Relaxed crystal structures

Pr2ZnAl (P4/mmm), relaxed in r2SCAN:
{"group": "P4/mmm", "cell": {"a": 3.692, "c": 7.654}, "sites": [["Pr", "2g", 0, 0, 0.2441], ["Zn", "1c", 0.5, 0.5, 0], ["Al", "1d", 0.5, 0.5, 0.5]]}

TmZnAl (P63/mmc), relaxed in r2SCAN:
{"group": "P6_3/mmc", "cell": {"a": 4.402, "c": 7.043}, "sites": [["Tm", "2a", 0, 0, 0], ["Zn", "2c", "1/3", "2/3", 0.25], ["Al", "2d", "1/3", "2/3", 0.75]]}
